Relaxed surfaces of Nb3S5 (P1)

Miller indices refer to the conventional cell with roughly a = 7.9 Å, b = 8.9 Å, c = 9.3 Å, alpha = 94.0°, beta = 94.8°, gamma = 113.5°. A slab's termination, or an adsorbate's site, needn't be the most stable one. Unless it was free, the lattice is the bulk crystal's, which may come from another functional.

A (-112) slab (36 Nb and 60 S atoms), relaxed in r2SCAN with the first 32 atoms held:
96
Lattice="9.2471 0 0 -3.0791 16.5076 0 0 0 25.0383" pbc="T T F"
S 4.329 2.498 11.255
S 3.718 5.814 11.284
S 3.113 9.117 11.251
S 2.511 12.435 11.259
S 1.933 15.712 11.325
S 6.458 14.781 11.644
S 8.843 1.753 11.67
S 8.174 4.941 11.657
S 7.652 8.125 11.671
S 6.988 11.627 11.655
Nb 6.41 1.18 11.818
Nb 5.757 4.483 11.788
Nb 5.192 7.794 11.795
Nb 4.547 11.101 11.822
Nb 3.97 14.41 11.817
Nb 0.004 0.001 13.235
S 2.502 0.448 13.199
S 1.889 3.798 13.229
S 1.271 7.04 13.237
Nb 7.348 9.878 13.248
S 0.607 10.364 13.17
S 0.046 13.676 13.209
S 6.366 2.904 13.581
S 5.755 6.178 13.587
S 4.511 12.784 13.61
Nb 3.926 2.471 13.714
Nb 2.636 9.052 13.734
S 5.042 9.488 13.668
Nb 2.072 12.316 13.713
S 3.868 16.088 13.7
Nb 3.319 5.745 13.764
Nb 1.463 15.606 13.788
S 0.57 15.514 6.675
S 0.089 0.069 7.443
S -0.33 3.381 7.38
S -1.017 6.668 7.415
S -1.587 9.937 7.434
S -2.334 13.194 7.413
S 3.755 2.377 7.632
S 3.157 5.776 7.616
S 2.566 8.917 7.568
S 1.91 12.366 7.636
Nb -1.059 15.196 8.064
Nb 1.495 1.915 8.189
Nb 0.892 5.402 8.21
Nb 0.317 8.562 8.247
Nb -0.352 11.925 8.204
Nb 2.4 10.629 9.124
Nb 3.625 4.116 9.181
S 6.167 4.554 9.28
S 5.602 7.891 9.337
S 4.951 11.125 9.314
S 6.825 1.266 9.358
S 4.335 14.507 9.363
Nb 8.247 3.257 9.84
S 2.07 0.348 9.897
S 1.416 3.696 9.945
Nb 7.599 6.52 9.863
Nb 7.04 9.811 9.904
Nb 6.354 13.162 9.869
S -0.423 13.632 9.872
Nb 5.764 16.459 9.939
S 0.797 6.982 10.006
S 0.201 10.318 10
S 0.036 1.751 15.11
S -0.503 4.976 15.109
S -1.236 8.252 15.06
S -2.39 14.901 15.091
S -1.895 11.612 15.207
S 4.552 0.962 15.512
S 4.011 4.059 15.527
S 2.624 10.738 15.539
S 2.133 13.895 15.541
S 3.326 7.599 15.558
Nb 2.13 0.402 15.678
Nb 1.545 3.677 15.722
Nb 0.889 6.991 15.681
Nb 0.201 10.262 15.66
Nb -0.319 13.599 15.698
Nb 3.7 5.822 16.934
Nb 1.898 15.712 16.913
Nb -0.253 1.507 17.426
Nb -0.917 5.054 17.408
Nb -1.49 8.043 17.381
Nb -2.773 15.107 17.42
S 0.805 8.657 17.541
S 2.07 2.036 17.581
S 6.102 6.162 17.561
Nb -2.047 11.495 17.595
S 0.24 11.947 17.573
S -0.379 15.33 17.638
S 4.233 16.121 17.6
S 1.445 5.405 17.668
S 7.939 3.149 18.797
S 6.121 13.177 18.795
S 6.717 9.607 18.864

A (3-11) slab (60 Nb and 100 S atoms), relaxed in r2SCAN with the first 64 atoms held:
160
Lattice="12.3691 0 0 -2.6804 19.4894 0 0 0 27.1744" pbc="T T F"
Nb 10.98 6.795 11.347
Nb 6.927 18.465 11.398
S 5.385 4.497 12.34
S 2.475 6.54 12.331
S 9.454 10.446 12.331
S 6.753 12.285 12.279
S 3.887 14.393 12.299
S 1.241 16.324 12.326
S -1.487 18.237 12.333
S 8.081 2.667 12.353
S -0.149 8.538 12.42
S 10.804 0.748 12.451
S 4.974 1.19 13.112
Nb -0.226 2.67 13.114
S 2.258 3.147 13.101
Nb 9.435 4.577 13.125
S -0.49 5.137 13.069
Nb 6.655 6.503 13.149
S 9.109 7.041 13.099
Nb 3.936 8.435 13.147
S 6.35 8.964 13.084
S 3.651 10.945 13.081
S 0.871 12.894 13.135
Nb 8.035 14.274 13.111
S -1.875 14.772 13.132
S 7.786 16.778 13.089
Nb 2.618 18.208 13.107
S 5.057 18.734 13.124
Nb 2.56 0.642 13.161
Nb 1.213 10.44 13.16
Nb -1.541 12.328 13.179
Nb 5.327 16.251 13.153
Nb 3.67 5.131 13.842
Nb 5.043 12.951 13.792
S 0.63 1.059 14.743
S 0.816 18.441 14.724
S 10.354 2.99 14.771
S 7.625 4.904 14.777
S 2.144 8.823 14.797
S -0.552 10.653 14.784
S 8.907 12.696 14.775
S 3.517 16.601 14.776
S 4.867 6.904 14.895
S 6.283 14.694 14.864
S 4.53 3.444 15.534
S 8.691 9.303 15.546
S 5.942 11.293 15.514
S 3.172 13.197 15.543
S 0.413 15.12 15.529
S -2.286 17.101 15.526
Nb 4.778 0.941 15.555
S 7.238 1.438 15.576
Nb 2.071 2.917 15.598
Nb -0.639 4.874 15.551
S 1.801 5.401 15.569
Nb 8.992 6.798 15.606
S -0.963 7.346 15.557
Nb 6.206 8.826 15.559
Nb 3.498 10.732 15.569
Nb 0.718 12.659 15.593
Nb -2.001 14.591 15.592
Nb 7.645 16.596 15.605
Nb 4.891 18.484 15.624
S 7.303 19.05 15.579
S 3.43 2.259 7.218
S 2.36 11.883 7.178
S 6.376 0.206 7.261
S -0.554 13.961 7.27
S 0.305 0.477 8.127
S 9.918 2.357 8.121
S 7.163 4.325 8.116
S 1.814 8.292 8.115
S -0.891 10.36 8.117
S 8.678 12.417 8.122
S 3.126 15.985 8.107
S 0.53 18.081 8.068
S 4.57 6.26 8.165
S 5.811 14.155 8.189
Nb 7.471 1.937 8.475
Nb 4.747 3.81 8.489
Nb 9.009 10.061 8.475
Nb 6.361 11.827 8.5
Nb 3.406 13.566 8.498
Nb 0.693 15.618 8.465
Nb -1.808 17.607 8.548
Nb 2.247 5.911 8.552
Nb 10.309 -0.002 8.696
Nb 4.545 0.788 8.657
Nb -0.553 7.902 8.665
Nb 0.614 12.437 8.652
S 0.25 5.909 9.835
S 9.703 8.203 9.839
S 7.107 10.072 9.938
S 8.638 17.646 9.931
S 8.288 0.372 10.021
S 4.43 12.002 10.02
S 5.703 2.273 10.148
S 3.002 4.206 10.09
S 1.607 14.023 10.131
S -1.024 15.93 10.095
S 2.659 0.883 10.624
S -0.084 2.762 10.625
S 9.556 4.766 10.612
Nb 1.556 8.063 10.626
S 1.322 10.599 10.618
Nb 8.557 12.027 10.614
S -1.371 12.555 10.65
S 5.492 16.468 10.643
S 2.75 18.449 10.593
Nb 0.196 0.29 10.671
Nb 9.857 2.245 10.688
Nb 7.123 4.229 10.676
Nb 4.361 6.167 10.732
S 6.789 6.698 10.668
S 4.021 8.616 10.665
Nb -1.135 10.075 10.667
Nb 5.806 13.95 10.727
S 8.231 14.5 10.662
Nb 2.999 15.984 10.654
Nb 0.316 17.923 10.667
Nb -0.92 19.088 16.335
Nb 10.069 11.244 16.375
S 9.976 4.997 17.137
S 6.977 7.218 17.18
S 4.385 9.152 17.239
S 5.883 16.69 17.203
S 2.88 18.837 17.177
S 0.282 3.225 17.293
S 1.678 11.093 17.328
S 8.59 14.969 17.252
S 2.966 1.386 17.353
S -1.028 13.019 17.389
Nb 1.739 5.008 17.911
S 8.205 11.553 17.948
Nb 3.004 12.962 17.879
Nb 0.242 14.986 17.941
S -0.018 17.477 17.893
S 9.61 19.301 17.945
Nb 4.44 3.152 17.999
Nb 11.063 7.039 17.979
Nb 8.448 9.089 18.049
S 10.887 9.528 18.027
Nb 5.779 10.95 17.991
Nb 7.123 18.714 18.048
Nb 7.09 1.194 18.057
Nb 9.925 16.856 18.051
S 9.428 1.606 18.339
S 6.924 3.77 18.255
Nb 8.222 5.742 18.365
Nb 4.072 17.344 18.388
S 3.906 5.396 18.63
S 2.632 15.306 18.633
S 0.43 6.347 19.382
S 4.651 12.396 19.463
S 5.242 1.611 19.624
S 6.595 9.402 19.594
S -1.354 15.329 19.649
S 8.096 17.233 19.647
S 9.304 7.385 19.739
S 5.147 18.86 19.77

A (2-10) slab (36 Nb and 60 S atoms), relaxed in r2SCAN with the first 32 atoms held:
96
Lattice="9.2327 0 0 1.8944 16.2238 0 0 0 26.0422" pbc="T T F"
S 9.557 6.333 11.324
S 5.868 14.667 11.329
S 7.902 0.77 11.548
S 4.173 8.901 11.527
Nb 2.761 6.863 11.599
Nb 8.336 14.968 11.599
S 3.425 1.575 12.112
S 8.89 9.726 12.152
Nb 5.847 1.951 12.331
S 7.271 3.996 12.331
S 3.612 12.111 12.296
Nb 2.154 10.048 12.378
Nb 6.108 12.579 12.438
S 2.802 4.753 12.902
S 8.418 12.884 12.983
S 6.681 7.201 13.099
S 2.989 15.339 13.146
Nb 5.236 5.133 13.169
Nb 1.598 13.288 13.168
Nb 9.183 7.635 13.265
S 7.739 16.098 13.696
S 2.245 7.993 13.804
S 0.433 2.279 13.934
Nb 4.635 8.442 13.922
S 6.084 10.455 13.856
Nb 8.281 0.237 13.979
S 5.175 2.989 14.425
S 1.601 11.19 14.493
Nb 7.615 3.494 14.718
S 9.105 5.52 14.667
Nb 4.022 11.6 14.71
S 5.432 13.647 14.681
S 5.866 9.207 6.886
S 5.165 6.15 6.965
S 10.906 14.745 7.102
S 3.284 0.777 7.459
S 9.151 8.833 7.609
Nb 7.191 7.373 7.807
S 4.833 13.055 7.886
S 8.465 1.818 8.029
Nb 3.76 15.16 8.014
S 2.95 4.058 8.332
S 8.516 12.219 8.349
Nb 7.259 10.058 8.541
S 7.936 5.05 8.572
Nb 1.491 2.056 8.712
Nb 5.552 4.743 8.694
S 7.948 15.433 9.11
Nb 10.523 15.945 9.112
S 2.329 7.319 9.176
Nb 0.988 5.252 9.338
Nb 6.57 13.356 9.4
S 5.453 2.469 9.865
Nb 3.989 0.463 9.994
S 7.035 8.124 9.998
S 1.705 10.532 9.983
S 1.554 0.069 10.138
Nb 9.534 8.48 10.058
S 6.431 11.201 10.514
S 0.986 3.234 10.726
S 10.374 13.777 10.718
Nb 3.423 3.654 10.781
S 4.813 5.717 10.756
Nb 8.899 11.755 10.801
S 2.863 0.656 15.3
S 4.617 6.368 15.293
S 10.186 14.291 15.278
S 8.535 8.837 15.424
Nb 7.075 6.737 15.544
Nb 3.385 14.792 15.552
S 2.281 3.878 16.05
S 4.078 9.552 16.083
S 7.923 12.016 16.087
S 7.632 1.386 16.16
Nb 0.867 1.787 16.326
Nb 6.493 9.997 16.284
Nb 4.856 4.285 16.494
S 3.487 12.703 16.893
Nb 5.891 13.197 16.945
S 7.172 4.657 16.955
Nb 9.571 5.008 17.01
Nb 9.912 15.426 17.241
S 7.294 15.123 17.427
Nb 3.373 0.149 17.494
S 1.482 6.962 17.651
S 6.485 7.889 17.712
Nb 8.8 8.322 17.715
S 2.964 15.919 17.832
S 4.783 2.073 17.859
Nb 2.842 3.382 18.292
Nb 8.37 11.568 18.336
S 0.427 3.04 18.517
S 4.143 5.256 18.64
S 6.038 11.31 18.56
S 9.686 13.539 18.726
S 9.405 9.799 19.452

A (11-1) slab (36 Nb and 60 S atoms), relaxed in r2SCAN with the first 36 atoms held:
96
Lattice="11.638 0 0 -3.9013 11.7377 0 0 0 27.8294" pbc="T T F"
S 2.901 2.5 11.728
S 8.703 2.477 11.704
S 5.782 8.425 11.798
S 0.087 8.456 11.812
Nb 1.938 4.725 12.236
Nb 7.778 4.739 12.188
S -0.015 1.034 12.527
S 2.843 7.059 12.601
S 5.794 1.077 12.653
S 8.68 6.898 12.754
Nb -1.957 9.038 12.891
Nb -0.986 3.286 13.049
Nb 4.781 3.332 13.084
S -0.024 5.513 13.527
S 5.887 5.545 13.528
S -0.977 11.334 13.455
S 4.782 11.364 13.46
Nb 1.908 1.829 13.913
Nb 7.742 1.857 13.957
S 1.933 9.935 14.317
S 7.738 9.88 14.304
S 8.734 4.076 14.381
S 2.801 4.024 14.459
Nb 3.826 6.167 14.572
Nb 10.656 0.434 14.731
Nb 4.862 0.415 14.839
S -0.013 2.641 15.219
S -1.009 8.448 15.171
S 4.817 8.468 15.168
S 5.759 2.738 15.255
Nb -1.963 10.722 15.668
Nb 3.847 10.732 15.668
S 1.905 6.995 16.018
S 7.741 7.019 16.042
S 2.885 1.206 16.111
S 8.829 1.237 16.125
S 5.726 10.174 7.409
S 3.837 2.92 7.486
S -0.135 10.15 7.478
S 9.628 2.473 8.057
S 2.862 8.306 8.22
S 6.262 0.895 8.305
S 8.682 8.485 8.316
Nb 3.612 0.6 8.405
Nb 8.673 0.362 8.453
Nb 4.749 4.567 8.791
S 1.157 0.932 8.892
Nb 1.855 10.398 8.969
Nb 7.584 10.614 9.026
S 5.762 6.842 9.073
S -0.087 6.963 9.134
Nb 4.77 9.093 9.625
Nb -1.016 9.21 9.708
Nb 10.682 1.631 9.991
S 2.904 5.344 10.005
S 8.719 5.447 9.988
Nb 1.933 7.657 10.417
Nb 7.756 7.667 10.505
S 0.122 11.337 10.455
S 5.69 11.259 10.478
S 5.758 3.907 10.83
S -0.035 3.952 10.835
S 2.916 9.812 11.043
S -3.006 10 11.028
Nb -0.995 6.229 11.345
Nb 4.838 6.221 11.373
Nb 1.008 9.255 16.507
Nb 6.774 9.218 16.555
S 4.843 5.55 16.806
S -0.951 5.611 16.867
S 7.648 11.573 16.878
S 1.898 11.449 17.062
Nb 6.818 1.864 17.325
Nb -1.98 7.82 17.401
Nb 3.859 7.788 17.382
S 1.853 4.056 17.615
S 7.904 4.186 17.585
S -0.876 10.041 17.852
S 4.817 10.019 17.854
Nb 0.948 6.303 18.249
Nb 6.757 6.338 18.225
S 1.933 8.53 18.719
Nb -2.896 10.759 18.683
S 7.697 8.6 18.821
S 4.815 2.756 18.914
Nb 3.82 4.934 18.907
Nb 9.743 5.039 19.007
S 7.826 1.262 19.452
Nb 7.002 3.407 19.647
S 4.801 7.037 19.581
S -0.967 7.169 19.617
Nb 0.927 3.472 19.683
S 1.318 0.979 19.885
S 10.364 3.249 20.426
S 7.735 5.598 20.414
S 1.966 5.411 20.508

A (01-2) slab (36 Nb and 60 S atoms), relaxed in r2SCAN with the first 37 atoms held:
96
Lattice="7.9027 0 0 -0.0336 17.8062 0 0 0 27.4197" pbc="T T F"
S 5.166 5.727 11.367
S 1.108 3.186 11.578
S 0.99 12.111 11.654
Nb 6.817 1.939 11.778
Nb 6.8 10.831 11.771
S 4.452 2.571 12.138
S 4.388 11.441 12.132
S 0.352 8.902 12.424
S 0.294 0.003 12.486
Nb 6.039 16.547 12.589
Nb 6.07 7.681 12.656
S 3.702 8.277 12.983
S 3.649 17.178 12.976
S 7.451 14.656 13.298
S 7.514 5.829 13.368
Nb 5.33 13.416 13.402
Nb 5.409 4.438 13.456
S 2.999 5.076 13.807
Nb 0.778 3.805 13.856
S 2.965 14.021 13.856
Nb 4.674 1.276 14.239
S 6.77 2.461 14.232
S 6.751 11.575 14.158
Nb 4.662 10.152 14.285
S 2.266 1.913 14.665
Nb 0.016 9.576 14.695
S 2.263 10.832 14.66
S 6.043 17.172 14.974
Nb 3.903 7 15.114
S 6.003 8.226 15.103
Nb 3.936 15.9 15.137
S 1.514 7.653 15.456
S 1.585 16.533 15.554
S 5.346 5.111 15.842
S 5.43 13.992 15.766
Nb 3.253 3.831 15.959
Nb 3.237 12.746 15.966
S 4.556 10.252 7.138
S 2.1 3.617 7.651
S 3.565 6.836 7.822
S 0.381 9.559 7.829
S 0.172 0.572 7.874
Nb 2.761 9.031 7.985
S 4.079 15.85 7.965
Nb 2.437 17.554 8.019
Nb 1.666 5.723 8.637
S 7.305 6.367 8.728
Nb 1.938 14.911 8.783
S 7.441 15.245 8.75
S 3.001 12.754 8.853
Nb 0.856 2.494 9.3
Nb 1.147 11.298 9.405
Nb 4.301 10.786 9.451
S 6.483 3.191 9.629
S 6.624 12.039 9.553
S 2.485 0.851 10.095
Nb 0.366 8.235 10.064
Nb 0.312 17.184 10.141
S 2.486 9.489 10.333
S 5.861 0.004 10.441
S 5.861 8.916 10.439
Nb 3.583 16.536 10.371
Nb 7.522 5.09 10.936
S 1.776 6.323 10.885
Nb 7.468 13.982 10.913
S 1.659 15.279 11.11
S 5.093 14.642 11.237
S 0.835 4.498 16.298
S 0.878 13.346 16.408
S 4.671 1.872 16.607
S 4.644 10.821 16.657
Nb 2.534 9.53 16.769
Nb 2.483 0.688 16.872
S 0.127 1.34 17.008
S 0.081 10.17 17.15
Nb 1.878 6.424 17.542
S 3.95 7.603 17.531
S 3.896 16.573 17.603
Nb 1.726 15.322 17.658
S 7.206 16.071 17.697
Nb 5.264 14.531 17.967
Nb 0.95 3.177 18.333
S 3.144 4.44 18.448
Nb 1.074 11.943 18.503
S 3.136 13.367 18.512
Nb 4.706 2.363 18.856
Nb 0.238 0.017 19.04
S 6.775 13.174 18.975
S 6.656 3.72 19.118
Nb 0.641 9.143 19.209
S 2.749 10.158 19.156
S 2.357 1.393 19.345
S 0.567 6.787 19.473
S 5.92 0.619 19.864
S 1.494 16.032 19.973
S 0.027 10.86 20.573

A (-221) slab (48 Nb and 80 S atoms), relaxed in r2SCAN with the first 47 atoms held:
128
Lattice="9.2471 0 0 1.1686 19.4306 0 0 0 27.7059" pbc="T T F"
S 2.041 13.234 11.536
S 6.774 14.08 11.647
Nb 6.988 9.841 11.654
Nb 2.449 10.895 11.749
S 9.393 10.28 11.871
Nb 5.192 7.116 11.957
S 4.948 11.276 11.986
S 7.652 7.456 12.055
Nb 3.319 4.297 12.317
S 3.113 8.502 12.308
S 5.755 4.75 12.433
Nb 1.524 1.52 12.638
S 4.013 1.921 12.721
S 1.271 5.651 12.665
Nb 10.042 18.139 12.912
S 8.734 2.859 13.019
S 3.234 18.576 13.109
S 6.847 0.101 13.319
Nb 8.202 15.357 13.257
S 1.373 15.802 13.425
Nb 6.371 12.593 13.605
S 6.164 16.726 13.646
S 8.811 13.021 13.756
Nb 4.547 9.755 13.95
S 4.335 13.948 14.006
S 6.988 10.277 14.129
Nb 2.636 6.97 14.264
S 2.511 11.162 14.293
Nb 7.348 7.923 14.366
S 5.042 7.36 14.471
Nb 0.885 4.151 14.593
S 0.607 8.36 14.593
S 3.318 4.699 14.816
Nb 8.265 1.306 14.934
S 8.051 5.545 14.927
Nb 3.726 2.36 15.028
S 1.423 1.744 15.15
Nb 7.638 18.011 15.237
S 6.225 2.74 15.266
S 10.098 18.351 15.334
Nb 5.765 15.192 15.597
S 5.558 19.397 15.588
S 8.201 15.645 15.713
Nb 3.97 12.415 15.918
S 3.716 16.546 15.945
S 6.458 12.816 16.001
Nb 2.072 9.603 16.192
S 3.152 7.721 7.244
S 0.7 11.475 7.517
S 8.195 8.608 7.626
S 8.797 2.195 7.729
Nb 0.85 7.166 7.687
S 1.483 4.838 7.825
S 3.619 13.741 7.804
S 6.287 5.843 7.896
Nb 3.675 5.598 8.008
Nb 8.363 4.562 8.061
S 4.493 3.122 8.227
Nb 6.533 1.783 8.383
S 8.108 18.819 8.354
S 2.583 0.276 8.628
S 6.393 15.927 8.563
Nb 0.002 0.001 8.658
Nb 5.768 18.255 8.744
Nb 4.045 15.779 8.943
S 1.96 17.048 8.887
Nb 1.977 12.685 9.086
S 9.271 14.162 9.341
Nb 9.452 10.001 9.388
S 2.712 10.358 9.447
Nb 7.614 7.186 9.648
S 7.439 11.373 9.731
Nb 5.785 4.441 9.985
S 0.809 7.629 9.962
S 5.595 8.607 10.012
Nb 3.968 1.699 10.286
S 8.224 4.86 10.336
S 3.761 5.811 10.372
S 6.424 2.122 10.648
S 1.925 3.033 10.705
Nb 3.264 18.31 10.688
Nb 6.05 16.471 10.943
S 0.069 0.274 11.009
Nb 1.377 15.5 10.97
S 5.724 18.854 11.032
Nb 8.852 12.682 11.304
S 3.761 15.906 11.321
S 8.589 16.872 11.287
S 1.937 13.769 16.185
S 4.488 10.025 16.409
Nb 9.484 6.809 16.534
S 9.241 10.973 16.594
S 2.65 7.289 16.728
Nb 7.635 4.05 16.894
S 7.354 8.132 16.899
S 0.831 4.475 17.044
Nb 5.828 1.219 17.211
S 5.596 5.398 17.257
S 8.257 1.738 17.416
S 3.811 2.705 17.514
Nb 5.101 17.839 17.548
Nb 9.873 18.819 17.728
Nb 3.312 15.06 17.85
S 7.518 18.264 17.751
S 3.144 19.358 17.821
S 1.201 16.402 17.93
Nb 1.428 12.388 18.052
Nb 6.144 13.035 18.249
S 5.769 15.512 18.154
Nb 8.766 9.354 18.463
S 3.805 12.633 18.477
S 1.873 9.978 18.758
Nb 7.067 6.592 18.888
S 6.846 10.995 18.881
S 9.508 7.048 18.967
S 8.667 13.421 18.969
Nb 5.274 3.958 19.182
Nb 3.516 1.203 19.392
S 7.708 4.27 19.355
Nb 2.611 17.669 19.55
S 5.876 1.55 19.664
Nb 1.071 14.928 19.688
S 4.98 18.291 20.09
S 10.008 18.902 20.213
S 7.267 8.511 20.285
S 5.177 5.943 20.399
S 3.264 15.39 20.447
S 3.194 3.098 20.618

A (1-11) slab (24 Nb and 40 S atoms), relaxed in r2SCAN with the first 25 atoms held:
64
Lattice="9.2471 0 0 4.2477 11.6169 0 0 0 25.2243" pbc="T T F"
Nb 7.974 7.314 10.48
Nb 10.071 4.844 10.685
Nb 7.567 10.64 10.68
S 3.718 1.491 10.941
S 10.472 7.315 10.929
S 10.003 10.783 11.125
S 3.266 4.969 11.222
Nb 7.597 2.863 11.748
Nb 5.133 8.635 11.766
S 5.518 11.065 12.011
S 8.035 5.301 12.059
S 10.035 2.93 12.223
S 7.566 8.738 12.348
Nb 5.192 0.827 12.876
Nb 2.649 6.645 12.905
S 5.57 3.26 13.144
S 12.299 9.093 13.124
S 7.652 0.925 13.216
S 5.089 6.743 13.348
Nb 9.494 4.59 13.984
Nb 6.884 10.412 13.979
S 3.113 1.267 14.237
S 9.859 7.024 14.266
S 2.736 4.733 14.367
S 9.29 10.444 14.419
S 4.275 1.885 7.618
S 4.041 5.282 7.627
Nb 10.872 5.142 7.738
S 11.05 7.488 7.653
Nb 8.355 11.046 7.742
S 10.667 11.214 7.679
Nb 8.186 3.119 8.746
S 8.584 5.558 8.735
S 6.093 11.308 8.699
Nb 5.968 8.849 8.843
S 8.433 8.971 8.82
S 1.297 3.014 8.923
Nb 3.571 3.559 9.296
Nb 5.752 1.124 9.543
Nb 3.282 6.821 9.509
S 3.743 9.275 9.771
S 6.095 3.567 9.88
S 8.168 1.131 10.061
S 5.653 6.801 10.116
Nb 11.568 10.838 14.928
Nb 6.989 2.516 15.016
Nb 4.439 8.415 15.077
S 7.424 4.985 15.334
S 4.85 10.864 15.337
S 9.395 2.534 15.46
S 6.887 8.435 15.532
Nb 2.437 3.024 15.995
Nb 4.529 0.546 16.189
Nb 11.319 6.369 16.157
S 11.661 8.9 16.414
S 4.935 2.949 16.468
S 4.396 6.583 16.684
S 6.935 0.717 16.782
Nb 9.072 4.397 17.02
Nb 6.589 10.243 17.036
S 2.458 1.044 17.502
S 9.27 6.677 17.5
S 8.744 10.185 17.747
S 2.109 4.489 17.863
